Relaxed surfaces of Zr3Hf2B10 (P6/mmm)

Miller indices refer to the conventional cell with roughly a = 3.2 Å, c = 17.6 Å. A slab's termination, or an adsorbate's site, needn't be the most stable one. Unless it was free, the lattice is the bulk crystal's, which may come from another functional.

A (10-15) slab (50 B, 10 Hf and 15 Zr atoms), relaxed in r2SCAN:
75
Lattice="3.155 0 0 1.5775 22.2892 0 0 0 24.4276" pbc="T T F"
B 3.155 13.75 7.649
B 1.577 0.462 7.699
B 3.155 4.85 7.693
B 1.577 9.248 7.652
B 1.577 18.25 7.653
Hf 3.155 2.266 7.931
Hf 1.577 6.669 7.918
Zr 3.155 11.126 7.861
Zr 1.577 15.621 7.853
Zr 3.155 20.117 7.876
B 1.577 4.225 8.211
B 3.155 8.632 8.157
B 1.577 13.136 8.164
B 3.155 17.631 8.165
B 1.577 22.121 8.222
B 1.577 3.071 9.698
B 3.155 7.477 9.67
B 1.577 11.963 9.655
B 3.155 16.452 9.65
B 1.577 20.948 9.683
Hf 1.577 0.57 10.102
Hf 3.155 4.988 10.104
Zr 1.577 9.435 10.083
Zr 3.155 13.919 10.072
Zr 1.577 18.408 10.079
B 3.155 2.498 10.404
B 1.577 6.91 10.38
B 3.155 11.397 10.368
B 1.577 15.882 10.361
B 3.155 20.373 10.39
B 3.155 1.381 11.861
B 1.577 5.795 11.856
B 3.155 10.283 11.862
B 1.577 14.765 11.852
B 3.155 19.254 11.863
Hf 1.577 3.308 12.22
Zr 3.155 7.759 12.222
Zr 1.577 12.241 12.214
Zr 3.155 16.724 12.206
Hf 1.577 21.174 12.207
B 1.577 0.812 12.566
B 3.155 5.228 12.565
B 1.577 9.718 12.576
B 3.155 14.199 12.566
B 1.577 18.687 12.572
B 3.155 4.109 14.038
B 1.577 17.573 14.048
B 3.155 21.984 14.024
B 1.577 8.6 14.067
B 3.155 13.086 14.06
Hf 3.155 1.623 14.326
Zr 1.577 6.074 14.349
Zr 1.577 15.047 14.345
Hf 3.155 19.495 14.324
Zr 3.155 10.563 14.356
B 1.577 3.535 14.745
B 1.577 21.411 14.729
B 3.155 8.03 14.778
B 1.577 12.519 14.773
B 3.155 17.005 14.757
B 1.577 2.361 16.206
B 1.577 20.257 16.217
B 3.155 6.851 16.263
B 1.577 11.346 16.264
B 3.155 15.85 16.27
Hf 1.577 17.813 16.51
Hf 3.155 22.216 16.496
Zr 3.155 4.366 16.552
Zr 1.577 8.861 16.575
Zr 3.155 13.356 16.566
B 3.155 1.731 16.729
B 3.155 19.632 16.734
B 1.577 6.232 16.775
B 3.155 10.732 16.779
B 1.577 15.234 16.776

A (1 1 -2 10) slab (90 B, 18 Hf and 27 Zr atoms), relaxed in r2SCAN:
135
Lattice="5.4646 0 0 0 23.6436 0 0 0 24.4791" pbc="T T F"
Hf 0 1.113 7.644
Hf 0 5.782 7.62
Zr 0 10.533 7.558
Zr 0 15.305 7.553
Zr 0 20.07 7.584
B 0.841 3.487 7.721
B 4.624 3.487 7.721
B 0.832 8.151 7.679
B 4.632 8.151 7.679
B 0.833 12.93 7.672
B 4.632 12.93 7.672
B 0.834 17.702 7.68
B 4.63 17.702 7.68
B 0.842 22.474 7.725
B 4.623 22.474 7.725
B 1.819 7.034 8.621
B 3.646 7.034 8.621
B 1.817 11.803 8.617
B 3.648 11.803 8.617
Zr 2.732 14.181 8.642
B 1.817 16.569 8.617
B 3.648 16.569 8.617
Hf 2.732 0.013 8.698
B 1.814 2.357 8.666
B 3.651 2.357 8.666
Hf 2.732 4.691 8.685
Zr 2.732 9.418 8.652
Zr 2.732 18.945 8.662
B 1.812 21.33 8.665
B 3.653 21.33 8.665
B 0.907 1.317 9.91
B 4.558 1.317 9.91
B 0.906 5.997 9.881
B 4.559 5.997 9.881
B 0.905 10.756 9.865
B 4.56 10.756 9.865
Zr 0 13.133 9.939
B 0.905 15.516 9.86
B 4.56 15.516 9.86
Zr 0 17.893 9.948
B 0.906 20.277 9.894
B 4.558 20.277 9.894
Hf 0 3.652 9.976
Zr 0 8.376 9.952
Hf 0 22.61 9.976
B 1.826 4.929 11.035
B 3.639 4.929 11.035
B 1.827 9.689 11.036
B 3.637 9.689 11.036
Zr 2.732 12.06 11.045
B 1.827 14.446 11.027
B 3.637 14.446 11.027
Zr 2.732 16.818 11.047
B 1.825 0.247 11.054
B 3.64 0.247 11.054
Hf 2.732 2.585 11.067
Zr 2.732 7.305 11.057
B 1.826 19.207 11.052
B 3.639 19.207 11.052
Hf 2.732 21.54 11.062
Hf 0 1.539 12.248
B 0.916 3.878 12.235
B 4.548 3.878 12.235
B 0.915 8.636 12.246
B 4.549 8.636 12.246
Zr 0 11.014 12.24
B 0.915 13.391 12.233
B 4.549 13.391 12.233
Zr 0 15.767 12.229
B 0.916 18.149 12.244
B 4.548 18.149 12.244
Hf 0 20.489 12.231
B 0.917 22.835 12.24
B 4.548 22.835 12.24
Zr 0 6.26 12.25
Hf 2.732 0.487 13.417
B 1.826 2.821 13.427
B 3.639 2.821 13.427
Zr 2.732 5.209 13.432
Zr 2.732 9.967 13.434
B 1.827 12.338 13.444
B 3.637 12.338 13.444
Zr 2.732 14.722 13.423
B 1.826 17.098 13.445
B 3.639 17.098 13.445
Hf 2.732 19.442 13.412
B 1.825 21.781 13.425
B 3.64 21.781 13.425
B 1.827 7.581 13.452
B 3.637 7.581 13.452
Zr 0 4.134 14.531
Zr 0 8.894 14.54
Zr 0 13.651 14.527
Hf 0 18.375 14.503
Hf 0 23.061 14.503
B 0.906 1.75 14.585
B 4.558 1.75 14.585
B 0.905 6.512 14.619
B 4.56 6.512 14.619
B 0.905 11.272 14.614
B 4.56 11.272 14.614
B 0.906 16.03 14.598
B 4.559 16.03 14.598
B 0.907 20.71 14.569
B 4.558 20.71 14.569
B 1.812 0.697 15.814
B 3.653 0.697 15.814
Zr 2.732 3.082 15.817
Zr 2.732 7.846 15.838
Zr 2.732 12.61 15.827
Hf 2.732 17.337 15.794
B 1.814 19.671 15.813
B 3.651 19.671 15.813
Hf 2.732 22.014 15.781
B 1.817 5.459 15.862
B 3.648 5.459 15.862
B 1.817 10.225 15.862
B 3.648 10.225 15.862
B 1.819 14.994 15.858
B 3.646 14.994 15.858
B 0.834 4.325 16.8
B 4.63 4.325 16.8
B 0.833 9.098 16.808
B 4.632 9.098 16.808
B 0.832 13.877 16.8
B 4.632 13.877 16.8
B 0.841 18.541 16.758
B 4.624 18.541 16.758
Hf 0 20.914 16.835
B 0.842 23.197 16.754
B 4.623 23.197 16.754
Zr 0 1.957 16.895
Zr 0 6.722 16.926
Zr 0 11.494 16.921
Hf 0 16.245 16.859

A (0001) slab (10 B, 2 Hf and 3 Zr atoms), relaxed in r2SCAN with the first 6 atoms held:
15
Lattice="3.155 0 0 -1.5775 2.7323 0 0 0 30.8267" pbc="T T F"
Hf 0 0 12.698
B 1.577 0.911 14.427
B 0 1.822 14.427
Zr 0 0 16.212
B 1.577 0.911 17.99
B 0 1.822 17.99
B 1.577 0.911 7.57
B 0 1.822 7.57
Hf 0 0 9.175
B 1.577 0.911 10.954
B 0 1.822 10.954
Zr 0 0 19.774
B 1.577 0.911 21.558
B 0 1.822 21.558
Zr 0 0 23.255

A (10-13) slab (50 B, 10 Hf and 15 Zr atoms), relaxed in r2SCAN with the first 39 atoms held:
75
Lattice="3.155 0 0 1.5775 19.4258 0 0 0 29.6728" pbc="T T F"
B 1.577 17.964 11.776
B 1.577 13.97 11.926
Zr 3.155 15.967 11.851
B 1.577 6.062 12.264
Hf 3.155 4.105 12.358
B 1.577 2.153 12.454
Zr 1.577 11.589 12.827
B 3.155 13.586 12.752
B 3.155 9.586 12.9
B 3.155 1.769 13.28
B 1.577 17.196 13.428
Zr 3.155 19.192 13.353
B 1.577 9.202 13.726
Hf 3.155 7.25 13.822
B 1.577 5.293 13.916
Zr 1.577 14.814 14.329
B 3.155 16.811 14.253
B 3.155 12.817 14.404
B 3.155 4.909 14.741
Hf 1.577 2.952 14.835
B 3.155 1.001 14.931
B 1.577 12.433 15.229
Zr 3.155 10.436 15.305
B 1.577 8.433 15.377
B 1.577 0.616 15.757
Zr 1.577 18.039 15.83
B 3.155 16.043 15.905
B 3.155 8.049 16.203
Hf 1.577 6.097 16.299
B 3.155 4.14 16.393
B 1.577 15.658 16.731
Zr 3.155 13.661 16.806
B 1.577 11.664 16.881
B 1.577 3.756 17.219
Hf 3.155 1.799 17.312
B 3.155 19.273 17.409
B 3.155 11.28 17.706
Zr 1.577 9.283 17.782
B 3.155 7.28 17.854
B 1.577 4.316 7.794
B 3.155 4.124 8.256
Zr 1.577 2.007 8.38
B 3.155 0.158 8.593
B 3.155 19.126 9.235
Zr 1.577 17.126 9.346
B 3.155 15.258 9.543
Hf 1.577 5.231 9.94
B 3.155 3.297 9.961
B 1.577 14.773 10.189
Zr 3.155 12.761 10.335
B 1.577 10.849 10.511
B 1.577 2.912 10.782
Zr 3.155 0.922 10.903
B 3.155 18.338 10.934
B 3.155 10.37 11.151
B 3.155 6.468 11.449
Hf 1.577 8.454 11.385
B 1.577 18.873 18.22
Zr 3.155 16.82 18.294
B 1.577 14.854 18.464
Hf 3.155 4.948 18.74
B 1.577 6.909 18.694
B 1.577 2.999 18.878
B 3.155 14.383 19.116
Zr 1.577 12.485 19.302
B 3.155 10.477 19.442
Hf 1.577 0.67 19.73
B 3.155 2.613 19.698
B 1.577 9.992 20.09
Zr 3.155 8.13 20.287
B 1.577 6.131 20.384
B 3.155 5.669 21.042
Hf 1.577 3.871 21.23
B 3.155 1.816 21.41
B 1.577 1.61 21.869
